Relaxed structures from a DFT study of these cases:
- bis(cyclopentadienyl)dimethylhafnium adsorbed on a full inhibitor layer of trimethoxy(propyl)silane (bound by Si(nPr)(OMe)3 → SiC5H13O2* + CH2O* + ½ H2; 2.0 per nm²) on bare W(110)
- the reaction [CH2O]* + HfCp2Me2 → Me* + [CH2O]Hf(C5H5)2Me* (HfCp2Me2 = bis(cyclopentadienyl)dimethylhafnium) at a full inhibitor layer of trimethoxy(propyl)silane (bound by Si(nPr)(OMe)3 → SiC5H13O2* + CH2O* + ½ H2; 2.0 per nm²) on bare W(110)
- the reaction HfCp2Me2 → Hf(C5H5)2Me* + Me* (HfCp2Me2 = bis(cyclopentadienyl)dimethylhafnium) at a full inhibitor layer of trimethoxy(propyl)silane (bound by Si(nPr)(OMe)3 → SiC5H13O2* + CH2O* + ½ H2; 2.0 per nm²) on bare W(110)
- bis(cyclopentadienyl)dimethylhafnium adsorbed on a full inhibitor layer of trimethoxy(propyl)silane (bound by Si(nPr)(OMe)3 → SiC5H13O2* + CH2O* + ½ H2; 2.0 per nm²), less one molecule per cell, on bare W(110)
- the reaction HfCp2Me2 → Hf(C5H5)2Me* + Me* (HfCp2Me2 = bis(cyclopentadienyl)dimethylhafnium) at a full inhibitor layer of trimethoxy(propyl)silane (bound by Si(nPr)(OMe)3 → SiC5H13O2* + CH2O* + ½ H2; 2.0 per nm²), less one molecule per cell, on bare W(110)

They can include metastable forms and reference structures, such as a clean host or a free molecule. Learned potentials proposed many of the starting structures, and made any amorphous part.

A slab (C30H61HfO9Si3W84), relaxed in r2SCAN+rVV10 with the first 42 atoms held:
188
Lattice="12.9382 0 0 -5.9863 11.47 0 0 0 30" pbc="T T F"
W 3.862 0.273 6
W 11.586 0.819 6
W 6.373 1.365 6
W 1.159 1.912 6
W 8.883 2.458 6
W 3.669 3.004 6
W -1.545 3.55 6
W 6.179 4.096 6
W 0.965 4.643 6
W 8.69 5.189 6
W 3.476 5.735 6
W -1.738 6.281 6
W 5.986 6.827 6
W 0.772 7.374 6
W 8.497 7.92 6
W 3.283 8.466 6
W -1.931 9.012 6
W 5.793 9.558 6
W 0.579 10.104 6
W -4.635 10.651 6
W 3.09 11.197 6
W 0 0 8.235
W 7.724 0.546 8.235
W 2.51 1.092 8.235
W 10.235 1.639 8.235
W 5.021 2.185 8.235
W -0.193 2.731 8.235
W 7.531 3.277 8.235
W 2.317 3.823 8.235
W 10.042 4.37 8.235
W 4.828 4.916 8.235
W -0.386 5.462 8.235
W 7.338 6.008 8.235
W 2.124 6.554 8.235
W -3.09 7.101 8.235
W 4.635 7.647 8.235
W -0.579 8.193 8.235
W 7.145 8.739 8.235
W 1.931 9.285 8.235
W -3.283 9.832 8.235
W 4.441 10.378 8.235
W -0.772 10.924 8.235
W 5.998 6.822 10.438
W -4.62 10.646 10.421
W 3.866 0.276 10.491
W 11.588 0.815 10.452
W 6.374 1.362 10.476
W 1.151 1.922 10.485
W 8.87 2.466 10.469
W 3.671 2.992 10.471
W -1.553 3.523 10.496
W 6.172 4.105 10.486
W 0.957 4.65 10.453
W 8.698 5.187 10.495
W 3.484 5.734 10.484
W -1.742 6.278 10.468
W 0.804 7.375 10.457
W 8.5 7.909 10.481
W 3.271 8.47 10.485
W -1.931 9.004 10.473
W 5.779 9.56 10.461
W 0.569 10.111 10.48
W 3.083 11.197 10.49
W 7.71 0.525 12.618
W 4.808 4.95 12.627
W -0.365 5.412 12.594
W -0.532 8.132 12.596
W 7.18 8.74 12.622
W -3.306 9.84 12.646
W -5.951 11.41 12.557
W 2.454 1.087 12.701
W 10.197 1.617 12.713
W 5.009 2.164 12.683
W -0.21 2.734 12.705
W 7.493 3.291 12.656
W 2.314 3.818 12.669
W 10.085 4.409 12.659
W 7.327 6.035 12.714
W 2.118 6.51 12.74
W -3.05 7.17 12.731
W 4.592 7.684 12.651
W 1.94 9.316 12.698
W 4.478 10.412 12.69
W -0.793 10.918 12.675
C 11.648 0.316 14.33
O 11.608 1.76 14.34
C -1.96 8.532 14.347
O -2.059 9.978 14.301
O 8.55 6.554 14.406
H 12.741 0.031 14.54
C 7.425 7.382 14.492
H -0.839 8.328 14.574
H 7.698 8.479 14.645
Si 9.16 2.644 14.815
Si 3.178 2.841 14.794
O 4.851 2.346 14.873
O 7.549 3.201 14.895
O 9.959 4.162 14.904
Si 3.496 7.876 14.858
O 2.426 9.26 14.888
O 2.595 1.204 14.962
O 2.282 6.64 14.953
H -2.459 8.142 15.242
H 5.161 11.378 15.212
H 6.751 7.07 15.291
H 6.149 4.608 15.386
H 4.762 0.375 15.542
H 6.367 1.161 15.539
H -1.844 5.67 15.646
C 5.306 1.3 15.743
H -1.047 4.074 15.651
H 0.693 5.628 15.72
H 0.512 7.396 15.726
C 7.05 4.174 15.825
C -1.991 4.602 15.826
H 0.589 9.632 15.758
H -4.639 11.288 15.783
C 1.627 0.858 15.943
H 0.741 1.5 15.864
C 1.214 6.572 15.884
H 5.827 9.173 15.947
C 1.651 9.82 15.942
H 7.793 4.956 15.987
H 1.807 10.901 15.954
H 9.488 0.658 16.055
H 3.06 4.762 16.204
C 9.516 1.69 16.416
C 2.838 3.715 16.439
H 1.746 3.686 16.564
H 4.743 6.757 16.561
C 4.301 7.764 16.575
H 10.565 1.86 16.688
H -4.24 8.956 16.729
H 5.152 1.597 16.783
H 6.802 3.675 16.763
H 10.602 4.439 16.85
H -1.676 9.719 16.812
H 2.067 0.952 16.939
H 1.606 6.603 16.905
C 5.38 8.815 16.884
H 1.956 9.392 16.9
H 3.997 10.463 17.147
H 7.575 1.788 17.389
H -0.928 6.615 17.431
H 3.561 7.74 17.386
H 6.198 8.356 17.45
C -3.772 9.526 17.519
H 9.019 6.413 17.58
C -2.415 9.909 17.574
C 8.634 1.783 17.666
H 4.6 3.463 17.662
C 4.838 10.002 17.667
C 3.515 3.361 17.765
H 5.596 10.778 17.807
H 3.328 2.317 18.039
H 8.786 3.925 18.022
H 8.779 0.87 18.258
H 0.228 8.819 18.426
C 8.943 2.983 18.548
C -0.856 6.877 18.475
H 7.747 7.173 18.532
C 8.759 6.758 18.589
H 3.279 5.316 18.672
H 4.481 9.691 18.653
C -4.407 9.996 18.691
C -2.211 10.619 18.787
H 9.987 2.952 18.875
C 3.038 4.272 18.893
H 1.954 4.206 19.015
C -0.25 8.039 19.001
H 7.502 9.821 18.966
H -1.277 11.044 19.126
H 8.717 5.875 19.234
H 8.314 2.999 19.441
Hf -2.725 8.256 19.411
H -1.908 5.192 19.478
C -3.447 10.679 19.47
C -1.379 6.129 19.558
H 3.503 4.018 19.849
C -0.426 8.028 20.402
H -3.619 11.13 20.434
C -1.113 6.838 20.746
H -0.094 8.79 21.091
H -4.611 8.839 21.445
C -3.614 8.388 21.464
H -1.396 6.542 21.743
H -3.715 7.384 21.889
H -3.013 8.969 22.174

A slab (C30H61HfO9Si3W84), relaxed in r2SCAN+rVV10 with the first 42 atoms held:
188
Lattice="12.9382 0 0 -5.9863 11.47 0 0 0 30" pbc="T T F"
W 3.862 0.273 6
W 11.586 0.819 6
W 6.373 1.365 6
W 1.159 1.912 6
W 8.883 2.458 6
W 3.669 3.004 6
W -1.545 3.55 6
W 6.179 4.096 6
W 0.965 4.643 6
W 8.69 5.189 6
W 3.476 5.735 6
W -1.738 6.281 6
W 5.986 6.827 6
W 0.772 7.374 6
W 8.497 7.92 6
W 3.283 8.466 6
W -1.931 9.012 6
W 5.793 9.558 6
W 0.579 10.104 6
W -4.635 10.651 6
W 3.09 11.197 6
W 0 0 8.235
W 7.724 0.546 8.235
W 2.51 1.092 8.235
W 10.235 1.639 8.235
W 5.021 2.185 8.235
W -0.193 2.731 8.235
W 7.531 3.277 8.235
W 2.317 3.823 8.235
W 10.042 4.37 8.235
W 4.828 4.916 8.235
W -0.386 5.462 8.235
W 7.338 6.008 8.235
W 2.124 6.554 8.235
W -3.09 7.101 8.235
W 4.635 7.647 8.235
W -0.579 8.193 8.235
W 7.145 8.739 8.235
W 1.931 9.285 8.235
W -3.283 9.832 8.235
W 4.441 10.378 8.235
W -0.772 10.924 8.235
W 5.998 6.823 10.44
W -4.621 10.645 10.419
W 3.866 0.276 10.487
W 11.589 0.815 10.453
W 6.376 1.363 10.476
W 1.15 1.923 10.482
W 8.872 2.466 10.471
W 3.672 2.993 10.47
W -1.553 3.522 10.498
W 6.174 4.106 10.486
W 0.956 4.651 10.452
W 8.698 5.188 10.496
W 3.485 5.734 10.483
W -1.742 6.278 10.468
W 0.804 7.376 10.455
W 8.499 7.909 10.481
W 3.272 8.469 10.486
W -1.931 9.003 10.471
W 5.778 9.56 10.463
W 0.569 10.112 10.479
W 3.084 11.196 10.493
W 7.712 0.524 12.62
W 4.808 4.949 12.629
W -0.368 5.414 12.593
W -0.539 8.137 12.594
W 7.178 8.743 12.623
W -3.306 9.84 12.642
W -5.95 11.412 12.56
W 2.457 1.083 12.689
W 10.198 1.615 12.721
W 5.01 2.168 12.679
W -0.209 2.736 12.706
W 7.499 3.291 12.656
W 2.318 3.815 12.668
W 10.087 4.412 12.662
W 7.327 6.035 12.716
W 2.116 6.509 12.732
W -3.056 7.171 12.731
W 4.592 7.68 12.659
W 1.939 9.313 12.698
W 4.48 10.409 12.693
W -0.794 10.922 12.672
C 11.669 0.327 14.341
O 11.623 1.769 14.344
C -1.974 8.549 14.343
O -2.074 9.998 14.307
O 8.529 6.568 14.411
C 7.406 7.4 14.491
H 12.763 0.046 14.556
H -0.858 8.351 14.577
H 7.685 8.495 14.652
Si 9.181 2.631 14.822
Si 3.161 2.832 14.791
O 2.623 1.175 14.938
O 4.851 2.38 14.874
O 7.566 3.187 14.903
O 9.953 4.168 14.898
O 2.254 6.617 14.942
Si 3.474 7.856 14.862
O 2.411 9.244 14.862
H -2.488 8.158 15.228
H 5.171 11.385 15.214
H 6.728 7.096 15.29
H 6.363 1.129 15.437
H 6.204 4.639 15.375
H 0.585 5.666 15.611
H 4.73 0.455 15.656
C 5.343 1.354 15.745
H -1.904 5.706 15.67
H 0.499 7.443 15.674
H 0.606 9.81 15.676
H -4.425 11.087 15.708
H -1.109 4.113 15.774
C 7.086 4.177 15.825
C 1.145 6.577 15.829
C -2.063 4.644 15.868
C 1.669 9.865 15.911
C 1.813 0.646 15.97
H 7.849 4.939 15.99
H 1.959 10.918 15.967
H 0.892 1.23 16.092
H 9.607 0.708 16.247
H 2.9 4.723 16.244
C 9.584 1.78 16.472
C 2.777 3.655 16.455
H 1.696 3.522 16.611
C 4.12 7.834 16.643
H 5.825 9.163 16.619
H -1.718 9.918 16.569
H 10.621 2.034 16.722
H 5.334 1.72 16.774
H 6.814 3.688 16.761
H 4.77 6.956 16.756
H 4.29 9.985 16.801
H 2.37 0.647 16.913
H 10.463 4.507 16.872
H 1.494 6.557 16.865
H -4.267 9.312 16.947
H 1.864 9.373 16.868
C 4.849 9.093 17.112
H -3.789 7.659 17.282
H 3.266 7.652 17.312
H 7.65 1.769 17.438
H -1.277 7.395 17.376
C -1.274 9.617 17.507
H 4.595 3.569 17.61
C 8.692 1.982 17.698
C 3.536 3.322 17.74
C -4.171 8.574 17.751
H 3.498 2.247 17.944
C -1.031 8.289 17.929
H 8.717 3.028 18.022
H 7.754 8.362 18.108
H 5.078 0.09 18.527
C -0.855 10.482 18.542
H 9.027 0.026 18.564
C 5.017 9.123 18.626
H 3.064 5.162 18.781
H -5.327 11.073 18.834
C 9.107 1.077 18.854
C 2.992 4.083 18.945
H 5.582 8.252 18.968
H 5.534 10.023 18.965
H 10.146 1.259 19.145
H 1.938 3.843 19.113
H 4.041 9.096 19.12
C -0.462 8.331 19.22
Hf -2.823 9.204 19.432
H 2.918 0.894 19.477
C -0.365 9.687 19.609
H 8.479 1.231 19.735
C -4.708 10.877 19.696
H -0.183 7.478 19.819
H 3.54 3.846 19.861
H -2.603 6.442 19.862
C 2.482 0.071 20.02
C -2.937 7.25 20.523
H 0.031 10.053 20.545
H 7.193 9.172 20.675
C -4.929 9.877 20.669
H 8.965 7.038 20.809
C -2.983 10.952 21.201
H -2.335 7.18 21.436
C -3.87 9.928 21.602
H -2.08 11.248 21.711
H -3.748 9.279 22.455

A slab (C18H45O9Si3W84), relaxed in r2SCAN+rVV10 with the first 42 atoms held:
159
Lattice="12.9382 0 0 -5.9863 11.47 0 0 0 27.5" pbc="T T F"
W 3.862 0.273 6
W 11.586 0.819 6
W 6.373 1.365 6
W 1.159 1.912 6
W 8.883 2.458 6
W 3.669 3.004 6
W -1.545 3.55 6
W 6.179 4.096 6
W 0.965 4.643 6
W 8.69 5.189 6
W 3.476 5.735 6
W -1.738 6.281 6
W 5.986 6.827 6
W 0.772 7.374 6
W 8.497 7.92 6
W 3.283 8.466 6
W -1.931 9.012 6
W 5.793 9.558 6
W 0.579 10.104 6
W -4.635 10.651 6
W 3.09 11.197 6
W 0 0 8.235
W 7.724 0.546 8.235
W 2.51 1.092 8.235
W 10.235 1.639 8.235
W 5.021 2.185 8.235
W -0.193 2.731 8.235
W 7.531 3.277 8.235
W 2.317 3.823 8.235
W 10.042 4.37 8.235
W 4.828 4.916 8.235
W -0.386 5.462 8.235
W 7.338 6.008 8.235
W 2.124 6.554 8.235
W -3.09 7.101 8.235
W 4.635 7.647 8.235
W -0.579 8.193 8.235
W 7.145 8.739 8.235
W 1.931 9.285 8.235
W -3.283 9.832 8.235
W 4.441 10.378 8.235
W -0.772 10.924 8.235
W 5.997 6.822 10.439
W -4.621 10.645 10.419
W 3.866 0.277 10.488
W 11.59 0.815 10.452
W 6.375 1.363 10.476
W 1.15 1.922 10.482
W 8.872 2.466 10.471
W 3.671 2.993 10.472
W -1.553 3.522 10.497
W 6.173 4.105 10.486
W 0.957 4.651 10.452
W 8.698 5.188 10.497
W 3.484 5.733 10.485
W -1.742 6.278 10.469
W 0.804 7.375 10.457
W 8.499 7.908 10.481
W 3.271 8.469 10.485
W -1.93 9.003 10.472
W 5.778 9.56 10.462
W 0.569 10.111 10.478
W 3.083 11.197 10.492
W 7.71 0.527 12.618
W 4.808 4.949 12.63
W -0.367 5.415 12.595
W -0.539 8.134 12.597
W 7.177 8.742 12.621
W -3.305 9.838 12.641
W -5.953 11.41 12.559
W 2.454 1.081 12.69
W 10.199 1.616 12.72
W 5.01 2.166 12.685
W -0.207 2.738 12.704
W 7.498 3.29 12.655
W 2.317 3.814 12.671
W 10.087 4.413 12.661
W 7.327 6.034 12.716
W 2.115 6.508 12.737
W -3.053 7.172 12.735
W 4.589 7.681 12.656
W 1.934 9.315 12.696
W 4.477 10.408 12.689
W -0.794 10.922 12.67
C 11.667 0.34 14.337
O 11.63 1.781 14.339
O -2.061 10.003 14.296
O 8.532 6.561 14.41
C -1.964 8.558 14.352
C 7.413 7.399 14.491
H 12.76 0.05 14.551
H -0.843 8.358 14.572
H 7.699 8.492 14.648
Si 9.184 2.631 14.819
Si 3.154 2.811 14.794
O 2.607 1.159 14.937
O 4.84 2.355 14.884
O 7.566 3.18 14.899
O 9.955 4.167 14.897
Si 3.474 7.878 14.854
O 2.393 9.253 14.865
O 2.269 6.636 14.967
H 5.165 11.407 15.211
H 6.73 7.093 15.286
H -2.459 8.183 15.255
H 6.198 4.628 15.365
H 4.784 0.379 15.547
H 6.373 1.19 15.551
H -1.085 4.122 15.726
H -1.908 5.704 15.69
H 0.637 5.673 15.711
H 0.505 7.445 15.706
C 5.309 1.313 15.752
C 7.074 4.162 15.823
H 0.615 9.742 15.797
H -4.392 11.059 15.758
C -2.044 4.634 15.857
C 1.179 6.604 15.88
C 1.689 9.898 15.921
H 1.889 10.972 15.865
C 1.802 0.638 15.98
H 7.836 4.922 16.004
H 0.86 1.192 16.064
H 5.831 9.244 16.06
H 2.901 4.723 16.181
H 9.569 0.708 16.265
C 2.774 3.667 16.441
C 9.587 1.784 16.471
H 1.693 3.548 16.605
C 4.23 7.904 16.593
H 10.637 2.008 16.693
H 6.788 3.666 16.75
H 4.838 6.993 16.682
H 5.154 1.606 16.793
H 4.466 10.034 16.812
H 2.346 0.706 16.926
H 10.509 4.461 16.866
H 1.557 6.63 16.906
C 5.094 9.135 16.865
H 2.019 9.51 16.887
H 3.455 7.815 17.368
H 7.685 1.803 17.499
H 4.61 3.526 17.565
C 8.732 2.039 17.713
C 3.536 3.401 17.741
H 8.754 3.1 17.983
H 3.397 2.368 18.076
C 5.801 9.1 18.213
H 6.458 8.229 18.283
H 6.409 9.994 18.373
H 3.288 5.391 18.556
H 9.155 0.136 18.659
C 9.202 1.202 18.899
C 3.107 4.354 18.852
H 5.079 9.035 19.031
H 2.039 4.252 19.062
H 10.239 1.434 19.152
H 8.59 1.375 19.787
H 3.652 4.171 19.781

A slab (C18H45O9Si3W84), relaxed in r2SCAN+rVV10 with the first 42 atoms held:
159
Lattice="12.9382 0 0 -5.9863 11.47 0 0 0 27.5" pbc="T T F"
W 3.862 0.273 6
W 11.586 0.819 6
W 6.373 1.365 6
W 1.159 1.912 6
W 8.883 2.458 6
W 3.669 3.004 6
W -1.545 3.55 6
W 6.179 4.096 6
W 0.965 4.643 6
W 8.69 5.189 6
W 3.476 5.735 6
W -1.738 6.281 6
W 5.986 6.827 6
W 0.772 7.374 6
W 8.497 7.92 6
W 3.283 8.466 6
W -1.931 9.012 6
W 5.793 9.558 6
W 0.579 10.104 6
W -4.635 10.651 6
W 3.09 11.197 6
W 0 0 8.235
W 7.724 0.546 8.235
W 2.51 1.092 8.235
W 10.235 1.639 8.235
W 5.021 2.185 8.235
W -0.193 2.731 8.235
W 7.531 3.277 8.235
W 2.317 3.823 8.235
W 10.042 4.37 8.235
W 4.828 4.916 8.235
W -0.386 5.462 8.235
W 7.338 6.008 8.235
W 2.124 6.554 8.235
W -3.09 7.101 8.235
W 4.635 7.647 8.235
W -0.579 8.193 8.235
W 7.145 8.739 8.235
W 1.931 9.285 8.235
W -3.283 9.832 8.235
W 4.441 10.378 8.235
W -0.772 10.924 8.235
W 0.951 4.64 10.438
W 0.803 7.381 10.445
W -4.622 10.645 10.416
W 3.871 0.273 10.487
W 11.588 0.813 10.459
W 6.374 1.361 10.483
W 1.15 1.921 10.479
W 8.87 2.467 10.475
W 3.667 2.985 10.472
W -1.552 3.527 10.491
W 6.175 4.102 10.481
W 8.693 5.192 10.489
W 3.482 5.732 10.466
W -1.74 6.28 10.465
W 5.978 6.833 10.467
W 8.497 7.906 10.482
W 3.294 8.493 10.499
W -1.928 9.003 10.473
W 5.784 9.559 10.464
W 0.579 10.107 10.492
W 3.079 11.206 10.502
W 7.714 0.509 12.636
W 10.096 4.429 12.647
W 4.807 4.919 12.597
W -0.353 5.421 12.6
W 2.12 6.521 12.572
W -0.536 8.121 12.604
W 7.178 8.749 12.613
W -3.305 9.834 12.63
W 6.967 11.407 12.567
W 2.458 1.078 12.681
W 10.198 1.632 12.73
W 5 2.163 12.699
W -0.202 2.756 12.689
W 7.49 3.284 12.654
W 2.317 3.814 12.683
W 7.347 6.024 12.71
W -3.051 7.172 12.732
W 4.593 7.622 12.691
W 1.934 9.292 12.749
W -0.79 10.92 12.674
W 4.457 10.405 12.795
O 11.675 1.887 14.322
O -2.042 9.987 14.286
C 11.717 0.455 14.382
O 8.531 6.561 14.406
C -1.95 8.54 14.357
H 12.83 0.183 14.538
C 7.405 7.389 14.478
H -0.842 8.31 14.601
H 7.68 8.48 14.647
Si 9.208 2.701 14.814
Si 3.048 2.77 14.826
O 2.574 1.094 14.911
O 4.759 2.421 14.933
O 7.584 3.233 14.888
O 9.989 4.231 14.877
O 4.393 7.613 14.919
Si 3.838 9.245 14.91
O 2.12 9.011 15.028
H -2.469 8.176 15.249
H 11.266 0.119 15.311
H 6.273 4.744 15.285
H 6.712 7.076 15.261
H 4.292 5.652 15.498
H 6.347 1.349 15.636
H -0.994 4.243 15.575
H 2.759 6.533 15.611
H -4.209 10.825 15.619
H 4.802 0.464 15.653
H -1.891 5.78 15.676
H 0.296 9.687 15.677
C 5.279 1.431 15.831
C 7.081 4.219 15.799
C -1.966 4.698 15.798
C 3.842 6.61 15.764
C 1.348 9.792 15.94
H 1.61 10.853 15.861
C 1.961 0.374 15.965
H 2.056 4.494 16.142
H 7.867 4.93 16.059
H 6.436 9.841 16.057
H 1.013 0.837 16.26
H 9.31 0.841 16.333
C 9.55 1.896 16.489
C 2.473 3.54 16.475
H 10.636 1.928 16.644
H 6.694 3.721 16.687
C 4.36 9.711 16.68
H 2.627 0.347 16.832
H 1.599 2.965 16.81
H -2.272 4.457 16.819
H 4.062 6.854 16.808
H 5.112 1.75 16.863
C 5.861 9.514 16.931
H 4.088 10.742 16.914
H 6.074 8.445 17.03
H 1.519 9.44 16.961
H 4.464 3.868 17.292
H 3.785 9.097 17.385
H 7.759 2.192 17.654
C 3.435 3.769 17.654
C 8.835 2.362 17.76
H 8.956 3.44 17.908
H 3.2 4.729 18.128
H 6.194 11.334 18.057
C 6.358 10.258 18.165
H 3.576 1.696 18.318
H 7.426 10.096 18.331
C 3.366 2.687 18.725
H 9.192 0.542 18.883
C 9.337 1.62 18.994
H 10.406 1.791 19.143
H 5.824 9.935 19.062
H 2.367 2.647 19.166
H 4.08 2.873 19.53
H 8.815 1.939 19.899

A slab (C30H61HfO9Si3W84), relaxed in r2SCAN+rVV10 with the first 42 atoms held:
188
Lattice="12.9382 0 0 -5.9863 11.47 0 0 0 30" pbc="T T F"
W 3.862 0.273 6
W 11.586 0.819 6
W 6.373 1.365 6
W 1.159 1.912 6
W 8.883 2.458 6
W 3.669 3.004 6
W -1.545 3.55 6
W 6.179 4.096 6
W 0.965 4.643 6
W 8.69 5.189 6
W 3.476 5.735 6
W -1.738 6.281 6
W 5.986 6.827 6
W 0.772 7.374 6
W 8.497 7.92 6
W 3.283 8.466 6
W -1.931 9.012 6
W 5.793 9.558 6
W 0.579 10.104 6
W -4.635 10.651 6
W 3.09 11.197 6
W 0 0 8.235
W 7.724 0.546 8.235
W 2.51 1.092 8.235
W 10.235 1.639 8.235
W 5.021 2.185 8.235
W -0.193 2.731 8.235
W 7.531 3.277 8.235
W 2.317 3.823 8.235
W 10.042 4.37 8.235
W 4.828 4.916 8.235
W -0.386 5.462 8.235
W 7.338 6.008 8.235
W 2.124 6.554 8.235
W -3.09 7.101 8.235
W 4.635 7.647 8.235
W -0.579 8.193 8.235
W 7.145 8.739 8.235
W 1.931 9.285 8.235
W -3.283 9.832 8.235
W 4.441 10.378 8.235
W -0.772 10.924 8.235
W 0.952 4.645 10.433
W 0.799 7.383 10.447
W -4.624 10.644 10.411
W 3.872 0.272 10.485
W 11.586 0.809 10.465
W 6.375 1.362 10.482
W 1.148 1.919 10.471
W 8.871 2.466 10.478
W 3.67 2.986 10.465
W -1.555 3.53 10.49
W 6.178 4.104 10.481
W 8.693 5.192 10.492
W 3.497 5.729 10.45
W -1.737 6.284 10.48
W 5.98 6.836 10.467
W 8.499 7.905 10.48
W 3.294 8.489 10.503
W -1.922 9.004 10.482
W 5.782 9.561 10.468
W 0.582 10.106 10.495
W 3.082 11.205 10.505
W 7.716 0.519 12.641
W 2.33 3.791 12.645
W 4.813 4.922 12.587
W -0.364 5.396 12.618
W 2.129 6.551 12.573
W -0.521 8.132 12.635
W 7.175 8.755 12.611
W -3.318 9.842 12.617
W 6.96 11.407 12.574
W 2.458 1.081 12.665
W 10.205 1.638 12.731
W 5 2.171 12.697
W -0.195 2.764 12.686
W 7.482 3.286 12.659
W 10.084 4.437 12.654
W 7.348 6.028 12.715
W -3.068 7.184 12.733
W 4.59 7.626 12.697
W -0.786 10.922 12.671
W 1.947 9.331 12.754
W 4.456 10.398 12.823
O 11.673 1.915 14.331
O -2.118 10.061 14.286
C 11.726 0.486 14.383
C 0.642 6.453 14.369
O 8.508 6.581 14.425
C -2.02 8.617 14.361
H -0.095 0.223 14.536
C 7.377 7.41 14.481
H 1.735 6.343 14.625
H -0.94 8.455 14.654
H 7.647 8.502 14.655
Si 9.176 2.67 14.813
Si 3.027 2.81 14.809
H 0.199 5.548 14.836
O 2.569 1.138 14.892
O 4.74 2.458 14.931
O 7.551 3.21 14.9
O 9.939 4.207 14.886
O 4.356 7.608 14.934
H 0.345 7.316 14.966
O 2.076 9.067 15.01
Si 3.825 9.244 14.974
H -2.582 8.236 15.217
H 11.28 0.134 15.309
H 6.245 4.728 15.293
H 3.925 5.637 15.286
H 6.684 7.098 15.265
H 0.272 9.917 15.494
H 4.759 0.499 15.643
H -4.12 10.848 15.634
H 6.306 1.38 15.673
H -1.934 5.762 15.66
C 5.233 1.464 15.839
C 7.061 4.211 15.802
C 4.018 6.57 15.849
H 1.668 10.944 15.827
H -1.19 4.158 15.902
C -2.133 4.715 15.89
C 1.298 9.912 15.863
C 2.003 0.408 15.961
H 7.851 4.927 16.04
H 1.998 4.52 16.142
H 6.786 10.14 16.13
H 1.039 0.834 16.256
H 9.442 0.788 16.31
H 3.064 6.784 16.343
C 9.55 1.862 16.488
C 2.438 3.571 16.465
H 4.801 6.472 16.606
H 9.073 7.139 16.551
H 10.619 2.014 16.686
H 6.689 3.726 16.705
H 2.675 0.423 16.825
H 1.577 2.975 16.799
H 5.036 1.777 16.869
H 10.322 4.649 16.874
H -0.522 7.555 16.922
H 1.329 9.534 16.887
C 4.106 9.541 16.852
H 3.846 10.561 17.146
H 5.762 8.172 17.177
C 6.556 10.149 17.197
H 4.427 3.893 17.296
H 3.323 8.91 17.295
H -2.326 9.22 17.306
H 7.674 2.026 17.546
C -3.825 7.588 17.535
C 5.443 9.167 17.498
H 6.264 11.168 17.47
C 3.392 3.826 17.648
H 0.19 6.087 17.609
C 8.734 2.229 17.729
H 7.471 9.898 17.738
C -0.369 6.999 17.849
H 8.806 3.304 17.931
C -3.015 8.677 17.937
H 3.168 4.805 18.087
H 3.497 1.774 18.38
H 0.304 7.613 18.475
H 5.304 9.101 18.584
H 7.654 6.348 18.669
C 8.365 7.163 18.657
H 9.06 0.372 18.803
C 3.29 2.78 18.752
C 9.177 1.447 18.963
H -1.14 3.754 19.062
H 10.23 1.632 19.19
H 2.282 2.765 19.174
Hf -2.16 6.748 19.179
C -3.246 8.92 19.325
H 3.991 2.983 19.565
H 8.592 1.714 19.847
C -1.411 4.456 19.838
C 8.702 7.992 19.752
H -2.835 9.728 19.911
H 9.353 4.065 20.116
H 0.501 5.516 20.223
C 10.231 4.636 20.376
C -0.547 5.388 20.45
H 8.296 7.918 20.749
C -2.639 5.673 21.337
C -1.305 6.172 21.37
H 9.474 6.036 21.93
H -0.918 6.916 22.049
